Relaxed structures: amorphous Hf77La18Ba5 oxide

A learned potential made each cell by melting and quenching, and DFT then relaxed it at 0 K.

A cell of the glass, with its volume free (Ba2Hf27La6O65), relaxed in r2SCAN+rVV10:
100
Lattice="11.0885 0 0 0 11.0885 0 0 0 11.0885" pbc="T T T"
O 1.094 1.997 0.012
O 7.783 4.192 0.146
O 3.475 0.846 0.309
Hf 1.534 10.943 0.3
O 8.937 0.517 0.356
Ba 9.853 2.964 0.828
O 10.815 10.113 0.918
O 0.314 7.367 1.037
Hf 2.775 2.581 1.135
Hf 7.298 0.05 1.236
O 4.375 4.009 1.342
O 2.327 9.208 1.27
O 7.017 9.162 1.443
O 6.999 6.674 1.503
O 4.426 7.995 1.842
Hf 0.763 5.675 1.934
La 6.672 4.281 2.084
O 1.473 0.675 2.231
O 6.427 1.53 2.176
La 9.409 8.103 2.159
O 1.59 3.839 2.257
O 10.026 5.653 2.686
Hf 10.655 0.033 2.791
O 3.607 1.998 2.98
O 2.192 6.57 3.021
Hf 6.072 7.847 3.003
O 8.682 10.569 2.983
O 10.116 1.991 3.15
Hf 2.953 8.571 3.167
O 3.886 10.542 3.195
O 0.015 9.194 3.429
O 5.617 5.782 3.729
Hf 5.262 0.987 3.76
La 3.331 4.314 3.841
O 7.899 7.365 4.028
O 6.256 9.832 4.05
Hf 2.405 0.59 4.189
O 8.102 4.046 4.201
Hf 9.09 5.795 4.521
O 4.489 7.92 4.452
O 0.384 0.353 4.642
O 5.371 2.989 4.594
O 7.13 1.165 4.838
Hf 10.988 2.544 4.84
O 1.904 2.535 4.927
O 2.243 9.539 4.874
Hf 7.903 10.448 4.923
O 10.582 7.111 5.156
O 10.786 4.507 5.322
Hf 0.237 9.066 5.441
O 4.041 0.734 5.464
Hf 7.097 3.048 5.611
Hf 5.388 6.156 5.692
O 9.413 9.499 5.842
O 3.458 5.693 5.968
La 4.621 9.605 6.211
O 9.974 1.87 6.366
O 8.755 5.782 6.533
O 6.224 4.585 6.595
O 6.05 7.678 6.685
O 7.027 10.252 6.822
Hf 10.819 5.862 6.874
O 0.914 7.601 7.085
O 0.716 10.417 7.075
Ba 4.021 2.747 7.358
O 7.258 2.142 7.482
La 8.119 8.011 7.616
Hf 2.724 6.484 7.727
O 3.231 8.465 7.726
O 1.292 4.975 7.931
Hf 10.867 1.113 7.979
O 4.969 0.273 8.223
O 1.55 2.092 8.163
Hf 7.13 0.379 8.411
Hf 1.397 9.218 8.493
O 9.144 0.198 8.644
O 4 5.388 8.611
O 9.978 5.895 8.745
La 7.85 4.316 8.92
O 10.613 8.591 9.056
O 10.266 2.794 9.151
O 7.191 6.598 9.266
O 5.735 3.437 9.457
Hf 1.027 3.524 9.471
O 7.669 9.431 9.538
O 0.415 10.87 9.63
O 1.864 7.327 9.755
O 2.737 9.888 9.949
Hf 4.573 10.95 10.083
Hf 10.866 6.905 10.24
Hf 9.605 10.014 10.222
O 2.891 3.597 10.354
Hf 4.59 4.654 10.374
O 6.417 0.499 10.49
O 5.132 9.083 10.481
O 4.854 6.61 10.849
Hf 6.781 7.727 10.827
O 0.4 5.001 11
O 9.107 7.918 10.96
Hf 3.466 8.103 11.059

A cell of the glass, with its volume free (Ba2Hf27La6O65), relaxed in r2SCAN+rVV10:
100
Lattice="11.115 0 0 0 11.115 0 0 0 11.115" pbc="T T T"
O 10.196 5.248 0.215
O 7.221 6.475 0.174
O 3.464 3.263 0.261
O 3.229 8.527 0.317
O 3.15 0.449 0.4
Hf 5.48 3.375 0.359
O 6.171 10.435 0.821
Hf 7.13 8.442 0.921
La 1.396 9.831 1.063
Hf 10.344 2.013 1.287
Hf 8.48 5.328 1.32
O 2.001 5.572 1.323
Hf 0.233 6.503 1.378
Hf 3.823 6.827 1.429
O 1.13 2.741 1.533
O 9.106 7.271 1.473
O 8.526 0.909 1.591
O 6.867 4.178 1.553
Hf 4.597 0.166 1.769
O 5.49 7.841 2.004
O 5.301 2.015 2.092
O 4.54 4.904 2.064
O 9.506 3.617 2.191
Hf 2.725 3.77 2.277
O 10.833 0.465 2.646
O 0.153 8.155 2.636
O 8.063 9.176 2.697
O 2.952 10.463 2.778
O 2.823 7.546 3.018
Hf 8.998 10.878 3.203
O 7.999 5.842 3.323
O 10.572 5.823 3.306
Hf 6.078 4.933 3.513
Hf 9.422 7.719 3.461
O 5.539 11.006 3.65
O 2.916 2.274 3.715
O 2.54 4.782 3.976
Hf 6.157 1.824 4.069
Hf 9.373 4.22 4.116
La 4.305 8.915 4.12
O 7.524 3.383 4.181
La 1.457 0.603 4.447
O 10.017 9.579 4.373
O 5.07 3.51 4.516
O 7.932 0.657 4.579
O 5.242 6.362 4.58
O 10.673 2.786 4.713
La 1.535 6.63 4.806
Hf 3.184 3.475 5.467
O 9.234 7.436 5.533
O 6.223 8.768 5.608
O 3.15 10.633 5.932
O 5.811 1.253 5.986
O 9.903 4.924 5.987
O 3.209 7.907 5.953
Hf 6.829 10.6 6.006
O 1.769 2.168 6.187
Hf 10.178 9.12 6.33
O 1.797 4.762 6.436
O 7.183 5.447 6.441
Hf 5.854 6.94 6.403
O 0.508 10.55 6.436
Hf 0.206 3.503 6.463
O 0.628 7.877 6.734
O 8.571 10.177 6.893
Hf 2.213 9.249 7.123
O 4.228 3.23 7.175
Hf 8.96 6.254 7.305
La 4.043 0.852 7.722
Ba 6.988 3.061 7.711
O 10.141 2.821 7.92
O 7.299 7.473 7.904
O 6.236 10.484 7.918
O 4.864 6.692 8.12
O 9.581 8.201 8.244
O 10.746 5.752 8.455
O 3.59 9.767 8.512
La 10.866 0.57 8.674
O 2.335 7.399 8.767
Hf 7.743 9.377 8.784
O 0.782 9.605 8.849
O 2.111 1.32 8.918
Ba 3.016 4.81 8.911
O 8.257 5.12 8.955
Hf 0.366 7.652 9.031
O 8.5 0.292 9.162
Hf 6.409 6.195 9.498
Hf 10.137 4.09 9.619
Hf 4.031 8.175 9.629
O 5.754 4.3 9.706
O 0.864 3.498 9.932
O 6.131 8.402 9.967
O 6.148 1.764 10.485
O 4.498 6.378 10.642
O 9.266 2.533 10.698
Hf 1.981 1.941 10.779
O 8.284 9.578 10.766
Hf 7.645 0.552 10.941
O 0.461 7.797 11.016
O 0.305 0.732 11.057

A cell of the glass, with its volume free (Ba2Hf27La6O65), relaxed in r2SCAN+rVV10:
100
Lattice="11.1207 0 0 0 11.1207 0 0 0 11.1207" pbc="T T T"
O 5.471 7.649 0.004
O 2.256 3.2 0.076
O 4.872 4.833 0.129
Hf 9.512 5.574 0.292
O 8.794 3.487 0.434
O 2.846 7.635 0.442
Hf 0.494 0.293 0.488
O 10.188 9.986 0.491
Hf 6.797 4.333 0.943
Hf 6.539 9.081 0.859
O 10.758 7.29 0.96
O 2.392 10.996 1.071
O 8.218 8.046 1.319
O 4.581 9.79 1.303
O 6.939 0.026 1.384
Hf 4.391 6.538 1.358
O 0.049 4.737 1.585
O 4.082 2.501 1.766
O 0.562 1.754 1.88
O 2.877 5.138 1.94
Hf 2.081 3.043 2.197
O 6.13 5.858 2.18
Hf 9.906 8.983 2.222
O 8.747 5.466 2.253
O 6.743 3.191 2.648
Hf 3.574 10.888 2.725
Ba 9.335 2.617 2.854
O 9.118 10.685 2.946
O 6.523 8.863 2.975
Hf 7.48 7.005 3.092
O 0.447 9.576 3.063
Hf 10.68 5.755 3.251
O 4.057 7.111 3.275
O 5.29 0.447 3.546
Hf 5.186 2.512 3.604
Hf 7.194 10.8 3.576
O 2.849 1.549 3.711
O 9.474 7.497 3.713
O 1.379 4.204 3.84
Hf 2.92 5.697 4.001
O 1.143 6.843 4.002
O 3.007 9.612 4.041
O 4.228 4.153 4.297
O 7.82 1.349 4.616
O 10.012 4.561 4.661
Hf 1.238 8.774 4.731
O 7.097 7.003 5.01
O 0.296 1.906 5.137
La 9.941 0.038 5.239
O 7.814 9.733 5.167
Hf 2.317 1.108 5.68
O 5.354 2.443 5.702
Hf 0.442 3.795 5.73
Ba 4.928 8.637 5.736
O 1.135 10.642 5.696
O 10.5 8.806 5.859
O 3.255 5.701 6.031
Hf 8.592 7.977 5.969
O 3.985 0.134 6.323
O 2.354 3.085 6.381
Hf 4.305 3.963 6.502
O 2.203 8.244 6.48
La 7.375 2.384 6.888
O 0.621 5.508 7.041
O 8.725 6.339 7.143
O 8.861 0.554 7.199
O 5.913 4.569 7.405
O 10.632 3.253 7.504
O 7.447 8.668 7.563
Hf 2.514 6.62 7.753
O 2.096 0.873 7.874
La 1.187 9.838 7.917
Hf 10.025 5.282 8.132
O 4.411 7.14 8.051
Hf 4.213 0.563 8.279
O 6.277 0.581 8.331
Hf 8.101 10.344 8.473
O 4.055 2.664 8.624
O 8.472 3.884 8.579
La 6.484 6.446 8.73
La 1.52 2.938 8.781
O 9.928 9.537 8.858
O 2.622 5.045 9.028
O 3.587 9.886 8.988
O 1.188 7.555 9.146
O 9.752 6.734 9.682
O 8.374 1.027 9.857
Hf 9.45 2.691 9.85
O 10.751 4.443 9.996
O 0.02 1.511 10.122
O 6.984 9.87 10.169
Hf 10.761 8.404 10.265
O 1.236 9.844 10.365
O 4.495 0.839 10.46
Hf 6.55 0.742 10.686
Hf 4.232 2.932 10.742
O 7.602 5.667 10.801
O 6.287 2.729 10.902
Hf 3.219 9.493 10.916
La 1.622 5.672 11.033

A cell of the glass, with its volume free (BaHf27La6O64), relaxed in r2SCAN+rVV10:
98
Lattice="10.9017 0 0 0 10.9017 0 0 0 10.9017" pbc="T T T"
O 8.164 5.06 0.114
Hf 1.122 6.668 0.052
O 9.978 7.409 0.325
O 8.69 10.338 0.402
O 2.051 3.152 0.533
O 1.198 10.608 0.463
O 4.046 1.545 0.918
O 6.2 0.375 0.971
O 8.262 2.584 1.059
O 5.793 3.578 1.321
O 0.587 5.363 1.542
Hf 3.671 3.631 1.615
O 1.853 7.689 1.596
Ba 4.765 7.726 1.557
O 3.434 10.04 1.573
La 0.054 2.909 1.789
Hf 8.01 0.456 1.994
Hf 7.514 4.311 2.047
O 10.588 9.347 1.983
O 3.631 5.552 2.141
Hf 1.551 9.634 2.577
Hf 4.689 0.401 2.661
O 7.056 6.237 2.702
La 9.107 7.762 2.886
Hf 1.8 6.049 3.02
O 7.92 9.708 3.027
O 1.213 0.847 3.114
O 1.984 3.787 3.139
O 9.436 1.244 3.171
O 9.255 4.175 3.186
O 4.095 2.405 3.281
O 5.292 9.488 3.506
O 6.372 1.164 3.608
O 6.603 3.923 3.816
O 0.105 6.978 3.912
O 2.548 8.139 3.861
Hf 2.223 2.172 4.308
O 3.428 0.122 4.385
O 0.686 9.645 4.512
Hf 6.466 5.879 4.648
Hf 10.508 0.458 4.698
O 0.258 2.508 4.947
Hf 5.364 2.724 4.89
O 4.822 7.038 5.01
Hf 4.044 8.979 5.001
Hf 9.358 3.585 5.081
O 2.167 5.889 5.053
O 7.784 7.354 5.208
La 7.039 10.374 5.177
Hf 1.067 7.803 5.5
O 9.238 10.028 5.499
O 8.429 1.945 5.744
O 5.137 4.581 5.71
O 3.445 2.448 5.835
O 7.832 4.827 5.881
O 10.301 5.116 6.094
Hf 3.649 5.751 6.385
O 5.875 1.605 6.478
O 5.166 9.777 6.463
O 2.526 8.979 6.565
O 10.268 7.932 6.729
O 0.1 0.484 6.789
Hf 8.72 6.421 6.756
La 3.77 0.517 7.27
O 1.724 6.649 7.332
Hf 9.716 9.81 7.476
Hf 7.5 1.902 7.633
O 7.885 10.778 7.644
O 4.368 7.083 7.714
O 1.147 3.299 7.771
Hf 0.481 5.162 7.794
O 3.541 4.542 8.013
O 9.301 2.784 8.078
O 7.333 6.545 8.18
Hf 0.122 1.674 8.494
Hf 2.765 8.041 8.594
O 9.677 5.724 8.662
O 6.739 3.503 9.019
O 8.942 8.709 9.115
O 2.149 1.432 9.179
O 10.484 10.761 9.158
O 4.917 0.975 9.312
La 5.343 5.632 9.27
O 3.53 9.73 9.347
Hf 2.49 3.506 9.463
O 0.947 8.263 9.613
O 7.614 1.431 9.728
O 1.227 5.065 9.696
La 6.906 9.973 9.765
Hf 8.446 6.87 9.944
Hf 8.653 3.283 10.044
O 3.184 6.847 10.177
O 10.525 2.603 10.308
O 4.289 3.72 10.371
Hf 5.792 2.169 10.628
O 6.696 7.649 10.58
Hf 2.987 0.2 10.692
Hf 10.46 9.479 10.785

A cell of the glass, with its volume free (Ba2Hf26La6O63), relaxed in r2SCAN+rVV10:
97
Lattice="11.0442 0 0 0 11.0442 0 0 0 11.0442" pbc="T T T"
Hf 0.056 5.767 0.097
O 5.205 7.696 0.063
O 3.196 9.27 0.086
Hf 3.198 7.133 0.17
Hf 5.209 9.807 0.247
O 9.629 7.122 0.264
Hf 3.58 1.572 0.405
Hf 10.612 1.892 0.389
O 8.728 1.956 0.527
O 7.073 5.632 0.516
O 1.978 5.461 0.749
Hf 1.3 9.764 0.658
O 4.506 5.439 0.986
O 10.756 11.042 1.246
O 5.911 3.154 1.324
O 4.842 0.397 1.441
Hf 6.051 6.957 1.733
O 7.763 8.024 1.89
O 3.317 2.586 2.102
O 0.217 2.829 2.097
Ba 8.309 3.744 2.127
O 10.901 5.841 2.161
O 5.589 9.045 2.246
O 2.926 7.488 2.312
O 0.38 8.734 2.304
Hf 9.61 7.423 2.366
O 2.245 10.533 2.415
Hf 4.649 4.058 2.624
Hf 1.742 5.898 2.912
Hf 10.494 10.584 3.194
Hf 7.307 9.613 3.316
O 8.608 0.264 3.378
O 5.795 5.727 3.365
La 4.215 0.826 3.589
O 8.679 6.034 3.562
Hf 2.228 8.941 3.693
O 9.321 8.971 3.702
O 3.083 4.723 3.793
Hf 0.531 2.864 3.992
O 5.061 3.019 4.352
O 9.605 3.125 4.414
O 6.176 10.957 4.355
O 0.11 0.976 4.498
O 0.599 4.85 4.495
O 1.661 7.158 4.527
O 7.038 8.335 4.834
O 0.688 9.714 4.768
O 3.242 10.169 5.041
O 2.318 2.184 5.08
Hf 9.5 5.037 5.141
Hf 6.442 6.423 5.261
La 7.775 1.488 5.459
Hf 3.68 3.923 5.694
O 7.627 4.641 5.695
O 10.099 6.909 5.659
Hf 1.657 0.281 5.807
O 4.758 7.431 5.839
Hf 0.916 6.328 6.251
La 9.722 9.108 6.272
O 5.267 4.944 6.437
La 5.624 9.671 6.404
O 8.009 10.608 6.573
O 2.685 5.454 6.764
O 10.668 4.689 6.871
O 5.741 1.027 6.975
O 0.188 11.012 7.115
O 6.996 6.631 7.24
O 0.981 8.062 7.263
O 8.497 2.806 7.476
O 3.62 3.139 7.494
O 2.756 0.59 7.639
Hf 7.088 4.462 7.727
Hf 4.658 6.713 7.76
O 0.952 2.763 8.232
O 5.332 8.454 8.349
Hf 4.586 1.671 8.356
Hf 10.057 3.603 8.492
O 9.441 8.408 8.562
Hf 1.002 0.754 8.768
O 6.209 2.989 9.04
La 2.305 4.4 9.022
O 8.56 4.982 8.954
O 5.724 5.53 9.088
O 0.394 6.002 9.119
Hf 0.244 8.075 9.081
O 3.234 6.611 9.274
Ba 7.842 0.686 9.357
O 10.251 1.504 9.421
La 7.551 7.442 9.671
O 0.655 9.973 9.739
O 4.672 0.445 9.97
O 3.93 3.137 10.259
O 7.002 9.652 10.519
O 10.721 3.863 10.563
Hf 5.739 4.276 10.687
O 1.737 1.061 10.806
O 1.155 7.754 10.975
